Relaxed structures: Im-3m K(110) on Im-3m W(110)

2 cells of K(110) on 6 of W(110), with [001] along [1-1-1]; the film is strained by +3.1% and +3.1% in the plane and −1.8% along its normal. The learned potential PET-MAD placed the film on the substrate, for up to three pairs of terminations. DFT then relaxed up to 6 Å on each side of the interface, with the rest of the substrate held and the rest of the film rigid, and the same atoms of each slab alone.

The interface (K8W36), relaxed in r2SCAN+rVV10:
44
Lattice="-5.4713 0 0 0 -7.7376 0 0 0 38.4" pbc="T T F"
W -4.559 -6.445 6.577
W -1.823 -6.445 6.577
W -5.47 -3.866 6.577
W -2.735 -3.866 6.577
W -3.647 -1.287 6.577
W -0.911 -1.287 6.577
W -5.47 -7.736 8.728
W -2.734 -7.736 8.728
W -3.646 -5.157 8.728
W -0.911 -5.157 8.728
W -4.558 -2.578 8.728
W -1.823 -2.578 8.728
W -4.559 -6.448 10.956
W -1.824 -6.448 10.956
W -2.736 -3.869 10.956
W 0 -3.869 10.956
W -3.647 -1.29 10.956
W -0.912 -1.29 10.956
W -3.648 -5.157 13.185
W -0.912 -5.158 13.185
W -4.559 -2.579 13.186
W -1.824 -2.579 13.186
W -2.736 -0.001 13.185
W -0.001 0 13.185
W -4.556 -6.447 15.43
W -1.828 -6.447 15.43
W -5.471 -3.865 15.434
W -2.737 -3.867 15.435
W -3.646 -1.291 15.435
W -0.913 -1.292 15.433
W -2.734 -7.732 17.614
W 0 -7.733 17.575
W -3.65 -5.163 17.611
W -0.913 -5.161 17.583
W -4.555 -2.586 17.614
W -1.827 -2.571 17.611
K -1.913 -4.449 20.763
K -4.611 -0.597 20.76
K -4.658 -4.2 24.541
K -1.92 -0.329 24.537
K -1.937 -4.248 28.265
K -4.673 -0.38 28.265
K -4.672 -4.25 31.94
K -1.936 -0.381 31.94

The strained slab of Im-3m K(110) alone (K8), relaxed in r2SCAN+rVV10:
8
Lattice="-5.4713 0 0 0 -7.7376 0 0 0 24" pbc="T T F"
K -4.616 -7.716 6.511
K -1.9 -3.843 6.502
K -4.66 -4.211 10.161
K -1.924 -0.35 10.159
K -1.947 -4.244 13.823
K -4.683 -0.375 13.823
K -4.682 -4.245 17.498
K -1.946 -0.376 17.498
